Relaxed structures from a DFT study of interstitial H in amorphous In-Ga-Zn oxide (In:Ga:Zn = 4:2:3)

They can include metastable forms and reference structures, such as a clean host or a free molecule. Learned potentials proposed many of the starting structures, and made any amorphous part.

A periodic cell (Ga16HIn32O96Zn24, charge -1), relaxed in HSE06:
169
Lattice="12.9054 0 0 0 12.9054 0 0 0 12.9054" pbc="T T T"
O 11.198 4.019 0.015
Ga 11.473 5.832 -0.001
O 11.147 8.961 -0.001
O 9.457 1.588 0.07
O 11.749 11.935 0.058
O 0.304 6.522 0.439
O 8.432 10.298 0.381
O 2.538 4.297 0.659
In 9.118 8.21 0.691
In 11.278 0.932 0.824
O 4.884 6.511 0.845
In 0.239 8.678 0.762
In 6.232 10.601 0.791
O 6.639 1.148 0.886
O 0.513 1.244 1.108
Zn 6.331 3.084 1.148
O 7.509 6.998 1.137
O 10.339 6.562 1.23
O 2.274 8.986 1.279
In 10.623 10.659 1.297
O 3.418 1.812 1.387
Ga 3.124 12.891 1.389
Zn 1.612 2.852 1.55
O 8.108 3.812 1.531
O 4.656 11.912 1.501
Zn 8.3 0.55 1.566
In 5.858 8.078 1.842
Zn 3.992 5.153 1.892
O 9.919 12.478 2.014
O 12.552 10.151 2.13
O 5.257 3.83 2.622
Zn 0.888 6.045 2.554
H 7.979 6.474 2.553
O 9.593 9.216 2.558
O 7.017 11.415 2.745
O 12.204 5.132 2.866
O 11.51 1.64 2.999
O 2.743 6.19 2.953
Zn 2.468 8.277 3.023
Zn 4.274 2.183 3.143
O 2.362 12.695 3.067
Ga 8.536 3.257 3.152
In 10.388 6.078 3.247
Ga 5.385 12.094 3.215
In 0.571 0.797 3.318
O 8.571 1.406 3.43
O 1.185 2.902 3.458
O 8.344 6.332 3.479
O 0.522 7.817 3.486
In 8.134 9.973 3.769
O 5.483 0.848 3.945
O 6.356 8.672 3.929
Ga 12.842 10.367 3.881
In 10.236 0.159 3.996
In 12.006 3.429 3.954
O 9.953 4.042 4.041
O 12.205 12.111 4.125
O 4.241 11.108 4.248
O 7.322 3.407 4.596
O 5.435 5.953 4.615
Zn 7.098 1.407 4.738
Ga 5.538 4.129 4.718
O 3.921 3.155 4.808
Zn 3.548 6.381 4.776
O 3.251 8.337 4.807
Ga 2.724 12.114 4.851
Ga 12.488 7.715 5.048
O 11.752 9.409 5.013
O 9.093 11.5 4.952
In 7.185 7.072 5.075
O 1.39 10.712 5.107
O 11.082 6.552 5.228
O 1.344 0.708 5.343
In 4.982 9.473 5.294
In 1.994 3.467 5.455
Zn 8.89 4.032 5.748
O 8.49 8.786 5.652
O 12.837 3.533 5.842
O 10.893 0.739 5.905
O 2.398 5.461 6.008
In 10.127 10.039 6.195
In 12.644 12.482 6.242
O 8.312 5.747 6.365
O 6.361 10.831 6.392
In 2.155 9.274 6.489
Zn 7.869 12.05 6.492
O 3.452 12.551 6.499
O 0.644 7.781 6.596
O 7.96 1.128 6.668
O 5.887 3.984 6.657
O 10.033 3.205 7.045
O 6.303 7.618 6.983
In 9.966 6.711 7.051
O 4.021 9.709 7.12
Zn 2.339 1.018 7.208
Ga 9.825 1.406 7.198
Ga 1.586 6.316 7.389
O 11.544 11.089 7.375
Zn 4.748 11.505 7.409
O 2.561 2.967 7.558
O 10.536 8.501 7.629
In 7.295 9.339 7.609
Zn 6.961 2.558 7.658
In 11.959 3.806 7.671
Zn 4.368 3.61 7.832
O 8.768 10.849 7.764
In 6.692 5.681 7.875
O 0.685 0.097 7.993
O 0.482 5.24 8.342
In 12.235 9.309 8.396
O 1.298 9.953 8.366
O 10.822 5.48 8.554
O 2.709 7.178 8.556
O 10.39 0.721 8.811
O 7.742 3.96 8.831
O 5.443 2.234 8.877
Zn 10.185 11.529 8.975
O 5.164 4.981 9.121
O 8.183 6.739 9.079
O 5.261 12.034 9.175
O 2.868 0.827 9.252
O 12.707 2.66 9.258
In 1.921 11.813 9.299
Zn 12.319 0.737 9.427
In 1.835 2.839 9.621
Ga 4.659 0.768 9.654
Ga 12.286 6.009 9.74
O 12.858 7.745 9.723
O 6.87 9.489 9.742
Zn 3.714 5.984 9.782
In 9.247 5.044 9.987
In 1.924 8.57 10.014
O 11.208 10.066 10.068
O 3.083 10.406 10.343
Ga 7.383 7.774 10.391
O 10.194 3.223 10.464
In 6.457 3.545 10.488
Zn 5.144 10.58 10.491
O 0.449 12.4 10.648
O 2.933 4.294 10.653
O 9.359 12.097 10.658
In 9.462 1.245 10.834
O 7.407 1.641 10.868
O 0.088 4.769 11.009
Zn 10.802 8.381 11.02
O 10.881 6.373 11.139
O 6.027 6.921 11.192
In 8.228 10.57 11.24
Ga 11.865 3.27 11.279
O 2.862 7.097 11.294
O 8.794 8.45 11.378
O 4.709 1.144 11.467
Zn 12.306 10.887 11.471
O 1.804 2.07 11.615
O 11.993 1.477 11.668
O 8.013 4.687 11.66
O 0.911 9.526 11.795
O 6.482 11.702 11.863
Ga 6.395 0.65 12.059
In 1.75 5.497 12.077
Ga 0.841 0.583 12.183
Zn 4.522 7.668 12.194
O 4.721 9.618 12.243
In 3.641 2.828 12.3
O 5.507 3.799 12.372
In 2.748 10.281 12.568
Zn 6.651 5.763 12.728
Zn 9.238 3.604 12.871
O 2.196 12.257 12.869

A periodic cell (Ga16In32O96Zn24), relaxed in r2SCAN:
168
Lattice="12.9054 0 0 0 12.9054 0 0 0 12.9054" pbc="T T T"
O 11.117 8.921 0.031
O 9.465 1.627 0.089
O 11.193 4.022 0.069
Ga 11.416 5.847 0.084
O 11.712 11.896 0.085
O 8.355 10.305 0.376
O 0.246 6.552 0.47
O 2.491 4.279 0.652
O 7.208 7.358 0.692
In 9.054 8.211 0.657
In 6.288 10.699 0.749
In 11.296 0.914 0.825
In 0.253 8.709 0.756
O 6.629 1.084 0.853
O 4.935 6.263 1.017
O 0.545 1.245 1.067
Zn 6.271 3.024 1.116
O 10.114 6.476 1.193
O 3.446 1.851 1.339
O 2.288 8.959 1.338
In 10.618 10.629 1.344
Ga 3.114 0.035 1.36
Zn 8.345 0.626 1.505
Zn 1.585 2.852 1.528
O 8.016 3.849 1.512
O 4.605 11.874 1.475
Zn 3.823 4.985 1.951
O 9.877 12.456 2.02
O 12.553 10.136 2.166
In 6.349 6.775 2.476
O 5.262 3.802 2.633
Zn 0.81 6.081 2.645
O 9.577 9.14 2.567
O 6.888 11.206 2.723
O 12.062 5.27 2.828
O 11.491 1.663 2.978
O 2.67 6.14 2.994
Zn 4.252 2.138 3.141
Ga 8.476 3.279 3.133
Zn 2.477 8.272 3.072
O 2.397 12.795 3.075
Ga 5.317 12.037 3.204
In 0.558 0.844 3.333
In 10.191 6.176 3.262
O 8.556 1.422 3.392
O 1.136 2.974 3.422
O 8.139 6.368 3.519
O 0.549 7.862 3.596
In 8.118 9.896 3.804
O 5.499 0.804 3.883
In 11.956 3.519 3.881
O 6.347 8.576 3.857
Ga 12.858 10.348 3.921
In 10.228 0.16 3.995
O 9.882 4.093 4.018
O 12.219 12.113 4.115
O 4.161 11.054 4.217
O 5.449 5.978 4.412
O 7.286 3.388 4.611
Zn 7.091 1.371 4.715
Ga 5.507 4.113 4.706
O 3.889 3.139 4.782
Zn 3.504 6.329 4.793
O 3.246 8.284 4.854
O 9.08 11.472 4.936
Ga 2.734 12.182 4.853
Ga 12.484 7.702 5.134
O 11.776 9.42 5.095
O 11.029 6.583 5.245
In 7.238 7.103 5.243
In 4.983 9.44 5.25
O 1.385 10.781 5.183
O 1.334 0.823 5.358
In 1.959 3.39 5.491
Zn 8.86 4.03 5.741
O 8.501 8.784 5.736
O 12.799 3.659 5.785
O 10.889 0.702 5.915
O 2.498 5.406 6.116
In 12.68 12.469 6.244
In 10.139 10.07 6.261
O 6.384 10.814 6.287
O 3.572 12.728 6.391
O 8.319 5.72 6.46
In 2.166 9.283 6.526
Zn 7.862 12.065 6.481
O 7.953 1.133 6.623
O 5.817 4.075 6.631
O 0.676 7.742 6.695
O 10.004 3.198 7.02
O 6.24 7.63 7.032
In 9.97 6.74 7.093
O 4.038 9.792 7.098
Ga 9.819 1.395 7.199
Zn 2.381 1.008 7.333
Zn 4.776 11.595 7.309
O 11.577 11.086 7.447
Ga 1.711 6.301 7.503
Zn 6.961 2.59 7.572
O 2.528 2.973 7.636
In 11.922 3.817 7.625
In 7.245 9.392 7.649
O 10.554 8.521 7.704
O 8.751 10.891 7.803
Zn 4.329 3.632 7.854
In 6.676 5.67 7.937
O 0.745 0.019 7.992
O 0.597 5.16 8.429
In 12.297 9.282 8.455
O 1.386 9.908 8.481
O 10.878 5.493 8.566
O 2.818 7.146 8.705
O 10.407 0.721 8.811
O 5.473 2.219 8.786
O 7.774 3.936 8.794
Zn 10.24 11.536 8.997
O 5.462 12.03 9.045
O 8.142 6.744 9.132
O 2.981 0.624 9.214
O 12.632 2.645 9.191
O 5.177 4.913 9.171
Zn 12.391 0.724 9.357
In 1.99 11.744 9.398
Ga 4.747 0.723 9.569
In 1.641 3.327 9.608
Ga 12.313 5.987 9.787
O 0.023 7.704 9.796
O 6.813 9.476 9.771
In 9.252 5.054 9.985
Zn 4.002 6.145 10.043
In 2.008 8.538 10.133
O 11.237 10.034 10.116
In 6.467 3.472 10.436
Ga 7.297 7.755 10.448
Zn 5.217 10.625 10.408
O 10.188 3.253 10.508
O 3.268 10.353 10.495
O 0.449 12.4 10.648
O 2.979 4.467 10.739
O 9.443 12.08 10.703
In 9.528 1.241 10.83
O 7.461 1.613 10.834
O 0.157 4.692 11
Zn 10.805 8.354 11.035
O 5.805 6.924 11.094
O 10.904 6.345 11.167
In 8.257 10.56 11.193
Ga 11.841 3.276 11.345
O 8.781 8.452 11.329
O 4.751 1.174 11.383
O 1.791 2.134 11.46
O 2.961 7.21 11.537
Zn 12.318 10.907 11.491
O 7.986 4.703 11.641
O 11.979 1.472 11.67
O 0.972 9.588 11.832
O 6.456 11.692 11.75
Ga 6.41 0.645 11.999
Ga 0.888 0.643 12.111
In 1.755 5.604 12.148
In 3.617 2.849 12.201
O 5.516 3.778 12.338
Zn 6.545 5.703 12.577
Zn 4.632 7.665 12.606
O 4.861 9.559 12.652
In 2.854 10.287 12.683
O 2.225 12.292 12.822
Zn 9.21 3.642 12.883
